Relaxed crystal structures

Sc3Co4As4 (Immm), relaxed in r2SCAN:
{"group": "Immm", "cell": {"a": 3.834, "b": 6.63, "c": 12.659}, "sites": [["Sc", "2a", 0, 0, 0], ["Sc", "4j", 0.5, 0, 0.3732], ["Co", "8l", 0, 0.3001, 0.3216], ["As", "4h", 0, 0.2106, 0.5], ["As", "4i", 0, 0, 0.2176]]}

ScCo3 (Pm-3m), relaxed in r2SCAN:
{"group": "Pm-3m", "cell": {"a": 3.717}, "sites": [["Sc", "1a", 0, 0, 0], ["Co", "3c", 0, 0.5, 0.5]]}

ScMnCo4 (F-43m), relaxed in r2SCAN:
{"group": "F-43m", "cell": {"a": 6.78}, "sites": [["Sc", "4a", 0, 0, 0], ["Mn", "4c", 0.25, 0.25, 0.25], ["Co", "16e", 0.6246, 0.6246, 0.6246]]}

ScCo5 (F-43m), relaxed in r2SCAN:
{"group": "F-43m", "cell": {"a": 6.698}, "sites": [["Sc", "4a", 0, 0, 0], ["Co", "4c", 0.25, 0.25, 0.25], ["Co", "16e", 0.6251, 0.6251, 0.6251]]}

ScCo4Ni (F-43m), relaxed in r2SCAN:
{"group": "F-43m", "cell": {"a": 6.69}, "sites": [["Sc", "4a", 0, 0, 0], ["Ni", "4c", 0.25, 0.25, 0.25], ["Co", "16e", 0.6249, 0.6249, 0.6249]]}

ScCo4Cu (F-43m), relaxed in r2SCAN:
{"group": "F-43m", "cell": {"a": 6.726}, "sites": [["Sc", "4a", 0, 0, 0], ["Cu", "4c", 0.25, 0.25, 0.25], ["Co", "16e", 0.625, 0.625, 0.625]]}

Sc2Co17 (R-3m), relaxed in r2SCAN:
{"group": "R-3m", "cell": {"a": 8.118, "c": 12.05}, "sites": [["Sc", "6c", 0, 0, 0.3429], ["Co", "6c", 0, 0, 0.0944], ["Co", "9d", 0.5, 0, 0.5], ["Co", "18f", 0.3001, 0, 0], ["Co", "18h", 0.4996, 0.5004, 0.1546]]}

ScCo4Pd (F-43m), relaxed in r2SCAN:
{"group": "F-43m", "cell": {"a": 6.786}, "sites": [["Sc", "4a", 0, 0, 0], ["Pd", "4c", 0.25, 0.25, 0.25], ["Co", "16e", 0.6256, 0.6256, 0.6256]]}

ScCo4Pd (P63mc), relaxed in r2SCAN:
{"group": "P6_3mc", "cell": {"a": 4.814, "c": 7.796}, "sites": [["Sc", "2b", "1/3", "2/3", 0.063], ["Pd", "2b", "1/3", "2/3", 0.4442], ["Co", "2a", 0, 0, 0.0086], ["Co", "6c", 0.8322, 0.1678, 0.2553]]}

ScCo4Pd (P-6m2), relaxed in r2SCAN:
{"group": "P-6m2", "cell": {"a": 4.806, "c": 4.172}, "sites": [["Sc", "1a", 0, 0, 0], ["Pd", "1c", "1/3", "2/3", 0], ["Co", "1e", "2/3", "1/3", 0], ["Co", "3k", 0.5061, 0.4939, 0.5]]}
